Relaxed structures: P-3m1 MgBr2(0001) on P63mc ZnO(0001)A

3 cells of MgBr2(0001) on 4 of ZnO(0001)A, with [01-10] along [11-20]; the film is strained by −2.4% and −2.4% in the plane and +2.0% along its normal. The learned potential PET-MAD placed the film on the substrate, for up to three pairs of terminations. DFT then relaxed up to 6 Å on each side of the interface, with the rest of the substrate held and the rest of the film rigid, and the same atoms of each slab alone.

The interface (18 Br, 9 Mg, 36 O and 36 Zn atoms), relaxed in r2SCAN+rVV10:
99
Lattice="6.4641 0 0 -3.232 5.5981 0 0 0 53.76" pbc="T T F"
O 1.612 0.902 6.846
O 3.259 3.75 6.849
O -0.032 3.749 6.852
Zn 0.236 2.005 7.428
Zn 2.99 2.005 7.424
Zn 1.613 4.393 7.418
Zn -1.618 4.667 7.355
O -0.012 1.861 9.367
O 3.242 1.861 9.363
O -1.617 4.666 9.404
O 1.615 4.678 9.36
Zn 1.615 0.912 10.003
Zn 4.846 0.931 10.006
Zn -0.019 3.743 10.002
Zn 3.249 3.742 10.002
O 1.616 0.933 11.973
O 4.848 0.933 11.973
O 0 3.732 11.973
O 3.232 3.732 11.973
Zn 0 1.866 12.598
Zn 3.232 1.866 12.598
Zn -1.616 4.665 12.598
Zn 1.616 4.665 12.598
O 0 1.866 14.574
O 3.232 1.866 14.574
O -1.616 4.665 14.574
O 1.616 4.665 14.574
Zn 1.616 0.933 15.199
Zn 4.848 0.933 15.199
Zn 0 3.732 15.199
Zn 3.232 3.732 15.199
O 1.616 0.933 17.175
O 4.848 0.933 17.175
O 0 3.732 17.175
O 3.232 3.732 17.175
Zn 0 1.866 17.8
Zn 3.232 1.866 17.8
Zn -1.616 4.665 17.8
Zn 1.616 4.665 17.8
O 0 1.866 19.776
O 3.232 1.866 19.776
O -1.616 4.665 19.776
O 1.616 4.665 19.776
Zn 1.616 0.933 20.401
Zn 4.848 0.933 20.401
Zn 0 3.732 20.401
Zn 3.232 3.732 20.401
O 1.616 0.933 22.377
O 4.848 0.933 22.377
O 0 3.732 22.377
O 3.232 3.732 22.377
Zn 0 1.866 23.002
Zn 3.232 1.866 23.002
Zn -1.616 4.665 23.002
Zn 1.616 4.665 23.002
O -1.615 4.665 24.945
O -0.041 1.837 24.976
O 3.278 1.844 24.976
O 1.613 4.715 24.976
Zn 1.62 0.954 25.532
Zn 0.017 3.717 25.532
Zn 3.212 3.724 25.532
Zn 4.849 0.933 25.818
O 1.633 0.905 27.48
O -0.03 3.732 27.48
O 3.249 3.758 27.48
Zn -1.615 4.664 27.834
O 4.85 0.932 27.863
Zn 0.129 1.921 28.332
Zn 3.123 1.948 28.332
Zn 1.602 4.526 28.332
O 1.619 2.798 29.376
Br 0.355 0.592 31.044
Br 4.165 2.801 31.046
Br 0.354 5.001 31.047
Mg 1.621 2.796 31.311
Mg 4.862 0.933 32.919
Mg -1.603 4.668 32.942
Br 2.643 1.058 34.109
Br -0.377 2.799 34.098
Br 2.64 4.553 34.117
Br 4.869 0.94 37.43
Br 1.637 2.806 37.43
Br -1.595 4.672 37.43
Mg 2.715 0.941 38.961
Mg -0.517 2.807 38.961
Mg 2.715 4.673 38.961
Br 0.561 0.94 40.491
Br 3.793 2.806 40.491
Br 0.561 4.672 40.491
Br 4.867 0.936 43.797
Br 1.635 2.802 43.797
Br -1.598 4.668 43.797
Mg 2.71 0.937 45.327
Mg -0.522 2.803 45.327
Mg 2.71 4.669 45.327
Br 0.557 0.936 46.865
Br 3.79 2.803 46.865
Br 0.557 4.668 46.865

The strained slab of P-3m1 MgBr2(0001) alone (18 Br and 9 Mg atoms), relaxed in r2SCAN+rVV10:
27
Lattice="6.4641 0 0 -3.232 5.5981 0 0 0 28.8" pbc="T T F"
Br 0.555 0.939 6.503
Br 3.787 2.805 6.501
Br 0.555 4.669 6.502
Mg 4.862 0.941 8.037
Mg 1.631 2.808 8.036
Mg -1.601 4.673 8.038
Br 2.711 0.94 9.566
Br -0.521 2.806 9.565
Br 2.71 4.672 9.566
Br 4.869 0.942 12.865
Br 1.637 2.808 12.865
Br -1.595 4.674 12.865
Mg 2.715 0.943 14.395
Mg -0.517 2.809 14.395
Mg 2.715 4.675 14.395
Br 0.561 0.942 15.925
Br 3.793 2.808 15.925
Br 0.561 4.674 15.925
Br 4.867 0.938 19.231
Br 1.635 2.804 19.231
Br -1.598 4.67 19.231
Mg 2.71 0.939 20.761
Mg -0.522 2.805 20.761
Mg 2.71 4.671 20.761
Br 0.557 0.939 22.299
Br 3.789 2.805 22.299
Br 0.557 4.671 22.299

The interface (18 Br, 9 Mg, 36 O and 36 Zn atoms), relaxed in r2SCAN+rVV10:
99
Lattice="6.4641 0 0 -3.232 5.5981 0 0 0 53.76" pbc="T T F"
Zn -1.612 2.805 6.537
O 4.848 1.049 7.37
O -0.094 3.686 7.372
O 3.323 3.683 7.374
O 1.618 0.936 7.453
Zn 1.617 4.669 7.775
Zn 0.112 1.801 8.146
Zn 3.119 1.805 8.144
Zn -1.618 4.797 8.149
O 1.617 4.664 9.849
O -0.005 1.868 10.091
O 3.227 1.868 10.092
O -1.617 4.663 10.092
Zn 4.846 0.889 10.639
Zn 0.038 3.752 10.641
Zn 3.193 3.752 10.641
Zn 1.614 0.933 10.684
O 1.616 0.933 12.626
O 4.848 0.933 12.626
O 0 3.732 12.626
O 3.232 3.732 12.626
Zn 0 1.866 13.251
Zn 3.232 1.866 13.251
Zn -1.616 4.665 13.251
Zn 1.616 4.665 13.251
O 0 1.866 15.227
O 3.232 1.866 15.227
O -1.616 4.665 15.227
O 1.616 4.665 15.227
Zn 1.616 0.933 15.852
Zn 4.848 0.933 15.852
Zn 0 3.732 15.852
Zn 3.232 3.732 15.852
O 1.616 0.933 17.828
O 4.848 0.933 17.828
O 0 3.732 17.828
O 3.232 3.732 17.828
Zn 0 1.866 18.453
Zn 3.232 1.866 18.453
Zn -1.616 4.665 18.453
Zn 1.616 4.665 18.453
O 0 1.866 20.429
O 3.232 1.866 20.429
O -1.616 4.665 20.429
O 1.616 4.665 20.429
Zn 1.616 0.933 21.054
Zn 4.848 0.933 21.054
Zn 0 3.732 21.054
Zn 3.232 3.732 21.054
O 1.616 0.933 23.03
O 4.848 0.933 23.03
O 0 3.732 23.03
O 3.232 3.732 23.03
Zn 0 1.866 23.655
Zn 3.232 1.866 23.655
Zn -1.616 4.665 23.655
Zn 1.616 4.665 23.655
O -0.019 1.845 25.634
O 3.228 1.898 25.634
O -1.581 4.661 25.633
O 1.618 4.668 25.591
Zn 1.62 0.936 26.174
Zn 4.816 0.885 26.303
Zn 0.065 3.725 26.299
Zn 3.212 3.791 26.294
O 4.749 0.947 28.246
O 0.05 3.643 28.243
O 3.295 3.827 28.236
O 1.622 0.94 28.251
Zn -0.082 1.794 28.514
Zn 3.213 1.989 28.504
Zn -1.5 4.635 28.501
Br -0.369 1.05 31.448
Br 2.855 2.916 31.448
Br -0.37 4.79 31.439
Mg 3.926 1.058 32.977
Mg 0.703 2.915 32.975
Mg -2.51 4.785 32.977
Br 1.782 1.054 34.522
Br -1.447 2.918 34.513
Br 1.786 4.787 34.499
Br -0.347 1.064 37.796
Br 2.885 2.93 37.796
Br -0.347 4.796 37.796
Mg 3.963 1.065 39.326
Mg 0.731 2.931 39.326
Mg -2.501 4.797 39.326
Br 1.808 1.064 40.856
Br -1.424 2.93 40.856
Br 1.808 4.796 40.856
Br -0.35 1.06 44.162
Br 2.882 2.926 44.162
Br -0.35 4.792 44.162
Mg 3.958 1.061 45.692
Mg 0.725 2.927 45.692
Mg -2.507 4.793 45.692
Br 1.805 1.06 47.23
Br -1.427 2.926 47.23
Br 1.805 4.793 47.23
